Relaxed point defects in Pb2ZrTiO6 (I4mm)

Each is one defect in a periodic cell, named by the atoms that it adds and removes. Nearby atoms may have rearranged, and its site needn't be the most stable one. Unless it was free, the lattice is the bulk crystal's, which may come from another functional.

One interstitial Pb atom (O36Pb13Ti6Zr6, charge +2), loosely relaxed in r2SCAN:
61
Lattice="8.5179 2.8393 -4.2139 -2.8393 8.5179 -4.2139 2.8393 8.5179 4.2139" pbc="T T T"
O 4.134 9.824 -6.948
Zr 5.55 11.281 -6.891
O 5.396 11.138 -4.831
O 2.835 8.516 -4.72
Pb 5.056 14.818 -4.586
O 5.738 5.812 -4.467
Pb 7.012 12.724 -4.456
Pb 5.739 8.836 -4.409
Pb 3.049 11.555 -4.412
Pb 8.262 16.808 -4.41
Pb -0.002 8.547 -4.216
O 4.23 4.292 -2.714
O -1.463 9.995 -2.677
O 1.36 12.82 -2.723
O 7.022 15.646 -2.687
O 6.958 4.266 -2.624
O 1.355 4.353 -2.587
O 4.208 7.003 -2.57
O -1.38 7.098 -2.615
O 1.329 7.133 -2.595
Zr 2.912 8.599 -2.55
O 1.301 9.965 -2.633
O 4.306 10.021 -2.62
O 6.955 10.061 -2.643
O 4.259 12.718 -2.611
O 4.211 15.713 -2.644
Ti -0.115 5.61 -2.49
Ti 5.595 5.691 -2.502
O 7.09 7.033 -2.517
Zr 8.455 8.647 -2.479
Ti 0.047 11.457 -2.545
Zr 2.756 2.846 -2.302
Zr 2.816 14.224 -2.262
Ti 5.628 17.065 -2.334
Zr 8.458 14.238 -2.164
Ti 5.586 11.384 -2.107
O 7 12.733 -2.03
O 0.163 11.563 -0.618
O 5.625 5.64 -0.529
O -0.111 5.726 -0.512
Pb 0.592 8.008 -0.503
O 8.491 8.533 -0.461
O 2.84 8.597 -0.473
O 2.762 2.897 -0.334
O 5.53 11.22 -0.339
O 2.834 14.217 -0.31
Pb 3.077 5.698 -0.125
Pb 2.583 11.256 -0.089
Pb 8.313 11.323 -0.078
Pb 0.019 2.96 -0.005
Pb 5.436 8.615 0.009
Pb 5.58 14.183 0.007
O 1.471 7.149 1.478
O 4.178 7.147 1.531
O 1.401 4.249 1.609
O 4.179 9.866 1.639
O 7.098 9.914 1.602
O 1.418 9.956 1.564
O 1.407 12.823 1.61
Ti 2.766 8.57 1.862
O 2.743 8.507 3.658

One interstitial Pb atom (O36Pb13Ti6Zr6, charge +4), relaxed in r2SCAN:
61
Lattice="8.5179 2.8393 -4.2139 -2.8393 8.5179 -4.2139 2.8393 8.5179 4.2139" pbc="T T T"
O 4.176 9.941 -6.908
Zr 5.648 11.371 -6.497
O 2.839 8.58 -4.723
O 5.748 5.712 -4.555
O 5.595 11.305 -4.524
Pb 5.941 14.461 -4.492
Pb 8.339 5.652 -4.289
Pb -0.226 8.302 -4.348
Pb 8.223 17.315 -4.292
Pb 5.707 8.491 -4.228
Pb 2.848 11.398 -4.235
O 4.308 4.244 -2.708
O -1.449 7.036 -2.673
O 1.242 7.052 -2.656
Ti -0.112 11.288 -2.664
O 4.351 15.707 -2.706
O 7.05 15.708 -2.661
O 1.393 4.34 -2.642
O 7.065 4.316 -2.648
O 4.211 6.964 -2.647
O 6.98 7.094 -2.587
Zr 2.732 8.399 -2.646
Zr 8.563 8.569 -2.554
O -1.375 9.896 -2.644
O 4.28 9.902 -2.559
O 7.009 9.949 -2.608
Ti 5.773 11.441 -2.611
O 4.207 12.653 -2.577
O 1.334 12.772 -2.583
O 7.024 12.787 -2.605
Zr 2.916 14.309 -2.614
O 1.396 10.019 -2.544
Ti 5.632 5.69 -2.41
Zr 2.848 2.855 -2.305
Ti -0.026 5.669 -2.304
Zr 8.478 14.204 -2.284
Ti 5.687 17.074 -2.321
O -0.103 5.61 -0.5
O 5.574 5.641 -0.521
O 2.765 8.451 -0.495
O 8.528 8.461 -0.49
Pb 3.741 10.396 -0.463
O -0.085 11.335 -0.509
O 5.692 11.346 -0.516
Pb 1.885 12.275 -0.498
O 2.821 14.241 -0.508
O 2.888 2.842 -0.335
Pb 6.192 8.494 -0.279
Pb 2.981 5.913 -0.163
Pb 0.239 8.757 -0.216
Pb 5.518 13.953 -0.135
Pb 8.456 11.422 -0.031
O 1.51 7.127 1.543
O 7.155 9.903 1.505
O 1.399 12.854 1.549
O 1.338 4.097 1.602
O 4.188 7.153 1.553
O 1.423 9.871 1.565
O 4.234 9.874 1.593
Ti 2.807 8.505 1.899
O 2.859 8.481 3.723

One interstitial Pb atom (O36Pb13Ti6Zr6), relaxed in r2SCAN:
61
Lattice="8.5179 2.8393 -4.2139 -2.8393 8.5179 -4.2139 2.8393 8.5179 4.2139" pbc="T T T"
O 4.149 9.968 -6.822
Zr 5.642 11.375 -6.572
O 2.764 8.57 -4.783
O 5.629 5.563 -4.561
O 5.777 11.473 -4.608
Pb -0.155 8.333 -4.418
Pb 5.85 14.24 -4.413
Pb 8.179 17.289 -4.369
Pb 8.379 5.67 -4.332
Pb 5.649 8.479 -4.287
Pb 2.774 11.352 -4.262
O -1.346 9.847 -2.856
O 1.244 7.115 -2.782
O 4.294 9.999 -2.798
O -1.438 6.982 -2.652
O 4.274 7.049 -2.689
O 6.973 7.17 -2.74
O 1.421 10.04 -2.671
O 4.262 12.746 -2.719
O 7.004 12.894 -2.682
O 4.389 15.639 -2.676
O 7.126 15.743 -2.663
O 4.37 4.209 -2.601
O 1.432 4.438 -2.608
O 7.138 4.41 -2.587
Zr 2.743 8.429 -2.636
O 7.06 10.043 -2.584
Ti -0.124 11.293 -2.575
Ti 5.763 11.477 -2.608
Zr 2.825 14.248 -2.598
Ti 5.61 5.623 -2.463
Zr 8.52 8.567 -2.451
O 1.328 12.79 -2.527
Ti 5.631 17.075 -2.401
Zr 2.789 2.88 -2.257
Zr 8.509 14.259 -2.289
Ti -0.023 5.727 -2.175
O -1.261 4.322 -1.881
O -0.266 11.108 -0.694
O 5.61 5.729 -0.573
O 2.534 8.279 -0.586
O 5.819 11.634 -0.621
O 2.938 14.296 -0.572
O 0.23 5.976 -0.4
O 8.559 8.535 -0.422
Pb 3.857 10.312 -0.436
O 2.967 2.947 -0.344
Pb 5.985 8.253 -0.32
Pb 1.85 12.27 -0.259
Pb 0.151 8.703 -0.236
Pb 5.391 14.035 -0.241
Pb 2.804 5.931 -0.128
Pb 8.251 11.378 -0.123
O 4.27 7.308 1.493
O 7.047 9.885 1.47
O 1.328 4.124 1.558
O 1.377 9.842 1.553
O 1.599 7.047 1.722
Ti 2.791 8.561 1.968
O 4.108 10.019 2.022
O 2.772 8.448 3.771

One interstitial Pb atom (O36Pb13Ti6Zr6, charge +1, atomic moments summing to 0.7 μB), loosely relaxed in r2SCAN:
61
Lattice="8.5179 2.8393 -4.2139 -2.8393 8.5179 -4.2139 2.8393 8.5179 4.2139" pbc="T T T"
O 4.169 9.828 -6.924
Zr 5.564 11.298 -6.885
O 5.385 11.135 -4.821
O 2.86 8.565 -4.702
O 5.728 5.783 -4.502
Pb 7.019 12.709 -4.465
Pb 5.08 14.817 -4.545
Pb 5.727 8.814 -4.407
Pb 3.051 11.549 -4.431
Pb 8.296 16.823 -4.391
Pb -0.005 8.531 -4.239
O 4.202 4.304 -2.742
O 1.34 7.076 -2.709
O -1.479 10.033 -2.7
O 6.942 10.034 -2.652
O 1.357 12.806 -2.722
O 7.007 15.65 -2.673
O 1.329 4.322 -2.598
O 6.941 4.255 -2.628
O 4.209 7.023 -2.6
O 7.067 7.033 -2.552
O -1.36 7.123 -2.628
O 1.274 9.941 -2.614
O 4.28 10.019 -2.628
O 4.267 12.72 -2.617
Ti -0.102 5.615 -2.488
Ti 5.599 5.709 -2.494
Zr 2.889 8.592 -2.517
Ti 0.032 11.442 -2.536
O 4.215 15.729 -2.543
Zr 8.449 8.63 -2.444
Zr 2.766 2.849 -2.302
Zr 2.81 14.209 -2.274
Ti 5.634 17.087 -2.315
Zr 8.451 14.232 -2.196
Ti 5.582 11.367 -2.118
O 7.007 12.7 -2.034
O 0.173 11.587 -0.617
O 5.595 5.624 -0.542
O -0.126 5.692 -0.526
Pb 0.612 7.985 -0.503
O 2.938 8.638 -0.44
O 8.501 8.599 -0.44
O 2.783 2.921 -0.334
O 5.518 11.193 -0.347
O 2.771 14.166 -0.335
Pb 3.051 5.661 -0.118
Pb 2.588 11.297 -0.092
Pb 8.329 11.336 -0.094
Pb -0.01 2.974 -0.016
Pb 5.411 8.613 -0.002
Pb 5.59 14.193 -0.009
O 4.166 7.125 1.538
O 1.405 4.273 1.594
O 1.45 7.172 1.558
O 7.136 9.95 1.627
O 1.446 9.969 1.555
O 1.379 12.833 1.59
O 4.227 9.843 1.686
Ti 2.778 8.57 1.857
O 2.755 8.52 3.668

One interstitial Pb atom (O36Pb13Ti6Zr6, charge +3, atomic moments summing to 0.9 μB), loosely relaxed in r2SCAN:
61
Lattice="8.5179 2.8393 -4.2139 -2.8393 8.5179 -4.2139 2.8393 8.5179 4.2139" pbc="T T T"
O 4.178 9.928 -6.882
Zr 5.653 11.375 -6.507
O 2.787 8.562 -4.732
O 5.731 5.658 -4.564
O 5.632 11.347 -4.534
Pb 5.946 14.42 -4.5
Pb -0.211 8.287 -4.387
Pb 8.343 5.652 -4.29
Pb 8.202 17.31 -4.295
Pb 5.693 8.511 -4.226
Pb 2.846 11.379 -4.206
O 4.328 4.245 -2.651
O 1.393 4.346 -2.657
O -1.449 7.037 -2.675
O 4.227 6.976 -2.683
O 1.242 7.067 -2.667
O -1.368 9.897 -2.674
O 4.291 9.893 -2.651
Ti -0.11 11.293 -2.652
O 1.315 12.802 -2.651
O 4.332 15.712 -2.721
O 7.04 15.701 -2.658
O 7.083 4.335 -2.644
O 6.982 7.108 -2.635
Zr 2.744 8.398 -2.628
Zr 8.56 8.575 -2.557
O 7.011 9.955 -2.611
Ti 5.778 11.444 -2.596
O 4.197 12.646 -2.565
O 7.014 12.798 -2.623
Zr 2.897 14.295 -2.607
O 1.414 10.042 -2.518
Ti 5.632 5.686 -2.415
Zr 2.837 2.854 -2.29
Ti -0.027 5.682 -2.305
Zr 8.484 14.208 -2.291
Ti 5.674 17.069 -2.323
O -0.045 5.653 -0.498
O 5.604 5.714 -0.534
O 2.74 8.373 -0.507
O 8.524 8.465 -0.489
O -0.143 11.305 -0.519
O 5.768 11.404 -0.527
Pb 1.887 12.276 -0.495
O 2.855 14.307 -0.518
Pb 3.774 10.364 -0.438
O 2.887 2.827 -0.329
Pb 6.19 8.449 -0.291
Pb 0.249 8.767 -0.244
Pb 5.498 13.948 -0.158
Pb 2.967 5.901 -0.144
Pb 8.41 11.423 -0.039
O 7.14 9.9 1.494
O 1.325 4.09 1.605
O 1.523 7.101 1.591
O 4.193 7.165 1.562
O 1.422 9.86 1.551
O 1.407 12.86 1.632
O 4.23 9.865 1.717
Ti 2.808 8.506 1.924
O 2.826 8.447 3.744

One interstitial Pb atom (O36Pb13Ti6Zr6, charge +4), relaxed in HSE06:
61
Lattice="8.5179 2.8393 -4.2139 -2.8393 8.5179 -4.2139 2.8393 8.5179 4.2139" pbc="T T T"
O 4.18 9.934 -6.899
Zr 5.646 11.372 -6.484
O 2.84 8.571 -4.724
O 5.742 5.698 -4.566
O 5.597 11.301 -4.52
Pb 5.954 14.468 -4.47
Pb 8.327 5.646 -4.264
Pb -0.228 8.289 -4.317
Pb 8.213 17.315 -4.267
Pb 5.706 8.494 -4.202
Pb 2.854 11.401 -4.209
O 4.297 4.245 -2.7
O -1.447 7.041 -2.671
O 1.249 7.041 -2.671
O 4.213 6.966 -2.66
Ti -0.119 11.283 -2.669
O 4.346 15.716 -2.712
O 7.046 15.703 -2.663
O 1.394 4.338 -2.644
O 7.057 4.311 -2.647
O 6.983 7.088 -2.612
Zr 2.729 8.402 -2.636
Zr 8.562 8.565 -2.553
O -1.382 9.905 -2.641
O 1.383 10.007 -2.58
O 7.012 9.95 -2.632
Ti 5.782 11.445 -2.61
O 4.22 12.665 -2.604
O 1.356 12.757 -2.577
O 7.033 12.777 -2.62
Zr 2.919 14.309 -2.617
O 4.265 9.909 -2.543
Ti 5.624 5.698 -2.4
Zr 2.838 2.851 -2.293
Ti -0.021 5.665 -2.296
Zr 8.486 14.205 -2.283
Ti 5.685 17.072 -2.298
O -0.092 5.617 -0.515
O 5.581 5.659 -0.531
O 2.775 8.481 -0.517
O 8.526 8.459 -0.507
Pb 3.733 10.41 -0.47
O 5.667 11.33 -0.529
O -0.055 11.357 -0.524
Pb 1.888 12.276 -0.507
O 2.801 14.216 -0.533
O 2.873 2.837 -0.334
Pb 6.205 8.512 -0.252
Pb 0.248 8.755 -0.181
Pb 2.979 5.925 -0.135
Pb 5.519 13.947 -0.104
Pb 8.451 11.436 -0.004
O 1.508 7.127 1.534
O 4.186 7.148 1.537
O 7.157 9.904 1.512
O 1.408 12.847 1.523
O 1.347 4.104 1.584
O 1.421 9.864 1.566
O 4.229 9.875 1.555
Ti 2.808 8.5 1.904
O 2.855 8.471 3.706

One interstitial Pb atom (O36Pb13Ti6Zr6, charge +3, atomic moments summing to 0.9 μB), loosely relaxed in HSE06:
61
Lattice="8.5179 2.8393 -4.2139 -2.8393 8.5179 -4.2139 2.8393 8.5179 4.2139" pbc="T T T"
O 4.181 9.92 -6.878
Zr 5.647 11.371 -6.501
O 2.792 8.555 -4.739
O 5.725 5.645 -4.574
O 5.634 11.347 -4.542
Pb 5.955 14.423 -4.473
Pb -0.21 8.271 -4.354
Pb 8.332 5.651 -4.259
Pb 8.193 17.302 -4.275
Pb 5.686 8.513 -4.203
Pb 2.848 11.372 -4.188
O 1.397 4.339 -2.654
O -1.443 7.039 -2.672
O 4.228 6.979 -2.693
O 1.245 7.053 -2.684
O 6.981 7.108 -2.656
O -1.38 9.901 -2.665
Ti -0.121 11.289 -2.652
O 1.334 12.794 -2.651
O 4.327 15.722 -2.721
O 7.034 15.694 -2.658
O 4.324 4.244 -2.643
O 7.08 4.336 -2.639
Zr 2.739 8.396 -2.623
Zr 8.557 8.569 -2.551
O 4.282 9.897 -2.647
O 1.404 10.032 -2.552
O 7.017 9.961 -2.639
Ti 5.79 11.448 -2.603
O 4.211 12.661 -2.598
O 7.025 12.795 -2.643
Zr 2.897 14.3 -2.611
Ti 5.623 5.691 -2.408
Zr 2.837 2.852 -2.275
Ti -0.027 5.68 -2.292
Zr 8.49 14.213 -2.287
Ti 5.673 17.069 -2.307
O 5.764 11.402 -0.551
O -0.036 5.665 -0.51
O 5.613 5.735 -0.548
O 2.737 8.383 -0.528
O 8.523 8.464 -0.506
O -0.132 11.319 -0.538
Pb 1.884 12.28 -0.493
O 2.849 14.292 -0.54
Pb 3.781 10.361 -0.442
O 2.872 2.826 -0.329
Pb 6.209 8.456 -0.259
Pb 0.253 8.769 -0.213
Pb 2.959 5.917 -0.122
Pb 5.491 13.942 -0.13
Pb 8.397 11.43 -0.014
O 4.189 7.165 1.546
O 7.146 9.903 1.502
O 1.331 4.097 1.582
O 1.526 7.101 1.585
O 1.42 9.855 1.558
O 1.409 12.858 1.624
O 4.235 9.865 1.697
Ti 2.809 8.503 1.931
O 2.829 8.444 3.73

One interstitial Pb atom (O36Pb13Ti6Zr6, charge +2), loosely relaxed in HSE06:
61
Lattice="8.5179 2.8393 -4.2139 -2.8393 8.5179 -4.2139 2.8393 8.5179 4.2139" pbc="T T T"
O 4.125 9.829 -6.946
Zr 5.549 11.281 -6.893
O 5.408 11.148 -4.844
O 2.83 8.525 -4.729
Pb 5.056 14.835 -4.581
O 5.731 5.802 -4.468
Pb 7 12.743 -4.478
Pb 5.746 8.853 -4.387
Pb 3.064 11.565 -4.389
Pb 8.262 16.794 -4.374
Pb -0.002 8.547 -4.185
O 4.223 4.295 -2.708
O -1.464 9.994 -2.68
O 1.308 9.972 -2.655
O 1.365 12.825 -2.734
O 7.029 15.65 -2.674
O 1.346 4.349 -2.587
O 6.951 4.258 -2.648
O 4.219 7.011 -2.593
O -1.398 7.084 -2.641
O 1.325 7.137 -2.602
O 4.303 10.021 -2.626
O 6.953 10.049 -2.642
Ti 0.06 11.458 -2.553
O 4.259 12.713 -2.601
O 4.218 15.704 -2.643
Ti -0.121 5.61 -2.483
Ti 5.594 5.697 -2.494
O 7.098 7.026 -2.524
Zr 2.909 8.594 -2.547
Zr 8.456 8.635 -2.479
Zr 2.752 2.846 -2.301
Zr 2.818 14.221 -2.254
Ti 5.628 17.072 -2.321
Ti 5.587 11.38 -2.096
Zr 8.453 14.232 -2.148
O 7.001 12.727 -2.048
O 0.168 11.568 -0.654
O 5.635 5.646 -0.545
O -0.107 5.747 -0.525
Pb 0.616 8.007 -0.503
O 8.498 8.518 -0.475
O 2.835 8.589 -0.488
O 2.774 2.897 -0.347
O 5.529 11.223 -0.345
O 2.834 14.21 -0.317
Pb 3.071 5.688 -0.111
Pb 2.574 11.259 -0.066
Pb 8.306 11.327 -0.051
Pb 0.018 2.961 0.026
Pb 5.416 8.609 0.022
Pb 5.573 14.177 0.037
O 4.175 7.14 1.533
O 1.455 7.163 1.478
O 1.417 4.261 1.568
O 4.182 9.854 1.637
O 7.096 9.912 1.601
O 1.424 9.962 1.569
O 1.409 12.818 1.612
Ti 2.764 8.569 1.874
O 2.74 8.5 3.649

One interstitial Pb atom (O36Pb13Ti6Zr6, charge +1, atomic moments summing to 0.7 μB), loosely relaxed in HSE06:
61
Lattice="8.5179 2.8393 -4.2139 -2.8393 8.5179 -4.2139 2.8393 8.5179 4.2139" pbc="T T T"
O 4.167 9.826 -6.933
Zr 5.56 11.298 -6.879
O 5.401 11.156 -4.839
O 2.87 8.58 -4.71
O 5.721 5.787 -4.498
Pb 7.039 12.705 -4.478
Pb 5.089 14.814 -4.516
Pb 5.727 8.845 -4.389
Pb 3.078 11.551 -4.408
Pb 8.284 16.809 -4.367
Pb 8.51 5.822 -4.205
Pb -0.004 8.52 -4.218
O 6.935 4.248 -2.656
O 4.193 4.313 -2.735
O 1.348 7.083 -2.728
O -1.477 10.028 -2.699
O 6.937 10.021 -2.652
O 1.362 12.81 -2.744
O 7.012 15.648 -2.677
O 1.317 4.32 -2.611
O 4.222 7.035 -2.615
O 7.081 7.023 -2.554
O -1.365 7.119 -2.646
O 1.284 9.946 -2.648
O 4.284 10.024 -2.644
O 4.257 12.715 -2.601
Ti -0.118 5.605 -2.479
Ti 5.601 5.713 -2.481
Zr 2.897 8.595 -2.515
Ti 0.046 11.443 -2.549
O 4.222 15.722 -2.523
Zr 8.452 8.629 -2.436
Zr 2.762 2.848 -2.308
Zr 2.81 14.215 -2.263
Ti 5.632 17.097 -2.3
Zr 8.438 14.226 -2.177
Ti 5.589 11.372 -2.108
O 7.006 12.691 -2.046
O 0.175 11.582 -0.666
O 5.59 5.622 -0.572
O -0.132 5.689 -0.547
Pb 0.623 7.969 -0.495
O 8.504 8.577 -0.454
O 2.945 8.661 -0.459
O 2.786 2.932 -0.351
O 5.514 11.185 -0.356
O 2.758 14.159 -0.337
Pb 3.043 5.652 -0.097
Pb 2.571 11.286 -0.072
Pb 8.318 11.341 -0.065
Pb 5.391 8.601 0.012
Pb 5.588 14.196 0.019
O 4.162 7.125 1.532
O 1.412 4.279 1.561
O 1.439 7.184 1.564
O 1.448 9.977 1.569
O 7.138 9.953 1.632
O 1.373 12.833 1.585
O 4.226 9.835 1.684
Ti 2.768 8.571 1.884
O 2.754 8.514 3.668

One interstitial Pb atom (O36Pb13Ti6Zr6), loosely relaxed in HSE06:
61
Lattice="8.5179 2.8393 -4.2139 -2.8393 8.5179 -4.2139 2.8393 8.5179 4.2139" pbc="T T T"
O 4.16 9.95 -6.824
Zr 5.634 11.373 -6.571
O 7.252 7.172 -6.088
O 2.77 8.559 -4.801
O 5.626 5.569 -4.558
O 5.779 11.473 -4.615
Pb -0.158 8.314 -4.377
Pb 5.857 14.242 -4.395
Pb 8.364 5.677 -4.299
Pb 5.655 8.467 -4.253
Pb 8.173 17.277 -4.347
Pb 2.778 11.343 -4.237
O -1.365 9.856 -2.856
O 1.252 7.096 -2.789
O 4.276 10.008 -2.799
O 4.277 12.759 -2.75
O -1.428 6.99 -2.65
O 4.282 7.063 -2.692
O 6.989 7.17 -2.741
O 1.401 10.015 -2.714
O 7.024 12.89 -2.711
O 4.383 15.651 -2.681
O 7.124 15.733 -2.677
O 4.355 4.223 -2.605
O 1.423 4.427 -2.609
O 7.116 4.402 -2.586
Zr 2.736 8.421 -2.645
O 7.05 10.04 -2.601
Ti -0.133 11.289 -2.581
Ti 5.779 11.485 -2.618
Zr 2.832 14.244 -2.599
O 1.356 12.767 -2.532
Ti 5.599 5.624 -2.439
Zr 8.524 8.574 -2.445
Ti 5.629 17.07 -2.392
Zr 8.52 14.262 -2.267
Zr 2.776 2.874 -2.238
Ti -0.03 5.718 -2.155
O -0.256 11.099 -0.729
O 5.826 11.647 -0.66
O 5.605 5.734 -0.579
O 2.549 8.302 -0.617
O 2.945 14.272 -0.596
O 0.225 5.974 -0.406
O 8.565 8.542 -0.436
Pb 3.871 10.323 -0.449
O 2.952 2.949 -0.345
Pb 5.984 8.274 -0.295
Pb 1.849 12.264 -0.274
Pb 0.18 8.712 -0.215
Pb 5.373 14.015 -0.225
Pb 2.802 5.965 -0.103
Pb 8.242 11.383 -0.1
O 4.26 7.291 1.488
O 7.054 9.895 1.469
O 1.338 4.137 1.552
O 1.385 9.85 1.566
O 1.586 7.07 1.699
Ti 2.796 8.569 1.997
O 4.113 10 2.019
O 2.764 8.448 3.771

Ti in place of one Zr atom (O36Pb12Ti7Zr5, charge +2), loosely relaxed in r2SCAN:
60
Lattice="8.5179 2.8393 -4.2139 -2.8393 8.5179 -4.2139 2.8393 8.5179 4.2139" pbc="T T T"
Ti 5.548 11.48 -7.061
O 4.234 9.978 -6.956
O 6.464 10.569 -5.575
O 2.85 8.518 -4.747
O 5.586 5.606 -4.629
Pb 5.697 8.505 -4.313
Pb 0.079 8.574 -4.266
Pb 5.582 14.339 -4.266
Pb 8.413 16.967 -4.295
Pb 2.936 5.776 -4.229
Pb 2.7 11.437 -4.238
O -1.468 9.966 -2.75
O 4.345 10.023 -2.757
O 7.011 12.677 -2.785
O 7.073 7.016 -2.695
O 1.373 10.002 -2.65
O 7.017 10.01 -2.739
O 4.301 12.731 -2.657
O 1.37 12.757 -2.653
O 7.037 15.67 -2.674
O 7.104 4.244 -2.639
O 1.373 4.316 -2.626
O 4.328 4.277 -2.63
O 4.28 7.029 -2.613
O -1.471 7.148 -2.601
O 1.374 7.106 -2.633
O 4.3 15.665 -2.647
Ti 0.063 5.624 -2.404
Zr 8.48 8.562 -2.385
Ti -0.089 11.336 -2.383
Zr 8.466 14.167 -2.375
Ti 5.7 17.101 -2.357
Zr 2.829 2.835 -2.341
Ti 5.66 5.697 -2.35
Zr 2.865 8.567 -2.341
Zr 2.835 14.201 -2.253
Ti 5.65 11.381 -2.237
O -0.055 5.689 -0.567
O -0.026 11.373 -0.559
O 5.714 5.681 -0.531
O 5.718 11.368 -0.458
O 2.897 2.84 -0.381
O 8.518 8.471 -0.428
O 2.888 8.598 -0.375
O 2.712 14.335 -0.297
Pb -0.006 2.977 -0.09
Pb 0.01 8.5 -0.105
Pb 8.405 11.378 -0.06
Pb 2.869 5.674 -0.006
Pb 5.668 8.468 0.009
Pb 2.724 11.302 -0.013
O 1.436 4.234 1.506
O 1.479 7.139 1.534
O 4.233 7.147 1.527
O 1.479 9.917 1.557
O 4.215 9.9 1.585
O 7.138 9.897 1.559
O 1.431 12.809 1.565
Ti 2.836 8.522 1.783
O 2.833 8.497 3.69

Ti in place of one Zr atom (O36Pb12Ti7Zr5, charge +4), loosely relaxed in r2SCAN:
60
Lattice="8.5179 2.8393 -4.2139 -2.8393 8.5179 -4.2139 2.8393 8.5179 4.2139" pbc="T T T"
Ti 5.574 11.51 -7.057
O 4.194 10 -7.008
O 6.31 10.293 -5.498
O 3.073 8.41 -4.762
O 5.611 6.227 -4.718
Pb 2.977 5.869 -4.276
Pb 0.022 8.702 -4.314
Pb 5.593 14.343 -4.281
Pb 2.762 11.401 -4.235
Pb 5.75 8.426 -4.058
O 4.426 9.934 -2.882
O 7.004 9.982 -2.787
O 7.029 15.68 -2.835
O 4.333 4.338 -2.705
O 7.099 4.294 -2.688
O 1.418 10.014 -2.693
O 7.01 12.692 -2.708
O 1.329 4.292 -2.578
O 1.361 7.082 -2.557
O 4.313 7.073 -2.56
O 7.016 7.083 -2.602
O -1.434 9.829 -2.643
O 4.262 12.651 -2.637
O 1.34 12.752 -2.631
O 4.325 15.635 -2.648
Ti 0.048 5.615 -2.462
O -1.586 7.057 -2.536
Zr 8.494 14.23 -2.498
Zr 8.532 8.561 -2.377
Ti -0.057 11.354 -2.381
Ti 5.769 17.099 -2.38
Zr 2.844 2.865 -2.347
Ti 5.668 5.656 -2.271
Zr 2.825 8.544 -2.314
Ti 5.665 11.396 -2.229
Zr 2.85 14.21 -2.24
O -0.336 5.543 -0.578
O -0.017 11.296 -0.559
O 5.676 5.613 -0.479
O 5.696 11.292 -0.455
O 2.846 2.785 -0.376
O 2.851 8.638 -0.351
O 8.444 8.585 -0.431
O 2.719 14.375 -0.282
Pb -0.042 3.039 -0.168
Pb -0.034 8.511 -0.124
Pb 8.441 11.244 -0.06
Pb -0.034 14.206 -0.142
Pb 2.928 5.699 0.013
Pb 5.732 8.494 0.018
Pb 2.786 11.301 -0.038
O 1.439 12.803 1.405
O 1.399 4.18 1.537
O 4.215 7.123 1.531
O 1.462 7.15 1.508
O 1.47 9.933 1.621
O 4.231 9.896 1.613
O 7.149 9.893 1.622
Ti 2.848 8.555 1.767
O 2.877 8.478 3.717

Ti in place of one Zr atom (O36Pb12Ti7Zr5, charge -1, atomic moments summing to 0.9 μB), loosely relaxed in r2SCAN:
60
Lattice="8.5179 2.8393 -4.2139 -2.8393 8.5179 -4.2139 2.8393 8.5179 4.2139" pbc="T T T"
O 4.284 9.949 -6.881
Ti 5.677 11.354 -6.506
O 2.879 8.539 -4.766
O 5.715 11.32 -4.734
O 5.749 5.6 -4.63
Pb 5.659 8.552 -4.273
Pb 2.8 11.367 -4.268
Pb 8.45 11.379 -4.3
Pb 5.689 14.253 -4.27
Pb 8.493 5.586 -4.2
Pb -0.127 8.574 -4.217
Pb 8.474 17.144 -4.22
O 1.373 4.299 -2.68
O 4.3 4.289 -2.669
O 1.393 7.042 -2.694
O 4.316 7.048 -2.724
O -1.426 7.107 -2.681
O 7.073 7.05 -2.675
O -1.438 9.917 -2.659
O 1.374 9.96 -2.668
O 4.318 9.977 -2.713
O 7.049 9.985 -2.695
O 1.388 12.716 -2.699
O 4.303 12.72 -2.725
O 7.052 12.727 -2.715
O 4.317 15.651 -2.693
O 7.066 15.652 -2.664
O 7.112 4.238 -2.646
Zr 2.841 2.837 -2.366
Ti -0.038 5.718 -2.375
Ti 5.699 5.661 -2.387
Zr 2.832 8.519 -2.396
Zr 8.517 8.517 -2.381
Ti -0.03 11.348 -2.381
Ti 5.672 11.368 -2.358
Zr 2.842 14.195 -2.379
Zr 8.514 14.202 -2.369
Ti 5.69 17.066 -2.38
O -0.018 5.724 -0.556
O 5.68 5.674 -0.555
O -0.031 11.336 -0.553
O 5.643 11.372 -0.555
O 2.835 2.748 -0.414
O 2.904 8.45 -0.444
O 8.6 8.516 -0.421
O 2.857 14.154 -0.426
Pb 2.822 5.729 -0.048
Pb 5.635 8.52 -0.037
Pb 8.625 11.385 0.02
Pb 2.816 11.465 -0.041
Pb 5.639 14.209 -0.014
O 1.453 4.218 1.503
O 1.469 7.132 1.495
O 4.227 7.132 1.517
O 1.454 9.891 1.473
O 4.229 9.887 1.494
O 7.141 9.903 1.51
O 1.458 12.812 1.531
Ti 2.822 8.535 1.781
O 2.835 8.524 3.608
